Relaxed crystal structures

FeSO4·H2O (C2/c), relaxed in r2SCAN+U:
{"group": "C2/c", "cell": {"a": 6.981, "b": 7.677, "c": 7.637, "beta": 116.05}, "sites": [["Fe", "4c", 0.25, 0.25, 0], ["H", "8f", 0.086, 0.033, 0.7074], ["S", "4e", 0, 0.4099, 0.25], ["O", "4e", 0, 0.8924, 0.25], ["O", "8f", 0.0157, 0.3017, 0.0987], ["O", "8f", 0.1926, 0.4758, 0.8382]]}

FeO(OH) (Pca21), relaxed in r2SCAN+U:
{"group": "Pca2_1", "cell": {"a": 5.019, "b": 5.029, "c": 5.038}, "sites": [["Fe", "4a", 0.0104, 0.2315, 0], ["O", "4a", 0.1446, 0.1049, 0.3409], ["O", "4a", 0.1455, 0.6056, 0.1271], ["H", "4a", 0.0271, 0.7182, 0.0091]]}

FeGeO3(OH) (P21), relaxed in r2SCAN+U:
{"group": "P2_1", "cell": {"a": 4.356, "b": 4.739, "c": 5.928, "beta": 89.39}, "sites": [["Fe", "2a", 0.225, 0.985, 0.1341], ["Ge", "2a", 0.2472, 0.0083, 0.6109], ["O", "2a", 0.5044, 0.3506, 0.1387], ["O", "2a", 0.979, 0.6425, 0.1371], ["O", "2a", 0.5241, 0.3252, 0.6178], ["O", "2a", 0.9826, 0.6786, 0.6171], ["H", "2a", 0.3151, 0.4691, 0.1433]]}

MnFeO3(OH) (Pm), relaxed in r2SCAN+U:
{"group": "Pm", "cell": {"a": 4.417, "b": 2.926, "c": 4.721, "beta": 88.4}, "sites": [["Mn", "1a", 0, 0, 0], ["Fe", "1b", 0.5237, 0.5, 0.524], ["O", "1a", 0.2513, 0, 0.3476], ["O", "1a", 0.7626, 0, 0.6803], ["O", "1b", 0.2267, 0.5, 0.8491], ["O", "1b", 0.7838, 0.5, 0.1717], ["H", "1a", 0.0706, 0, 0.4803]]}

MnFeO3(OH) (Pmn21), relaxed in r2SCAN+U:
{"group": "Pmn2_1", "cell": {"a": 2.938, "b": 9.363, "c": 4.418}, "sites": [["Fe", "2a", 0, 0.1479, 0], ["Mn", "2a", 0.5, 0.3842, 0.4963], ["O", "2a", 0.5, 0.0496, 0.7326], ["O", "2a", 0.5, 0.2181, 0.2473], ["O", "2a", 0, 0.3036, 0.7076], ["O", "2a", 0, 0.4638, 0.2796], ["H", "2a", 0.5, 0.1111, 0.5483]]}

FeGeO3(OH) (Pmn21), relaxed in r2SCAN+U:
{"group": "Pmn2_1", "cell": {"a": 2.931, "b": 9.408, "c": 4.444}, "sites": [["Fe", "2a", 0, 0.1473, 0], ["Ge", "2a", 0.5, 0.3841, 0.4967], ["O", "2a", 0.5, 0.0491, 0.732], ["O", "2a", 0.5, 0.2192, 0.2457], ["O", "2a", 0, 0.3021, 0.706], ["O", "2a", 0, 0.4656, 0.2836], ["H", "2a", 0.5, 0.11, 0.5491]]}
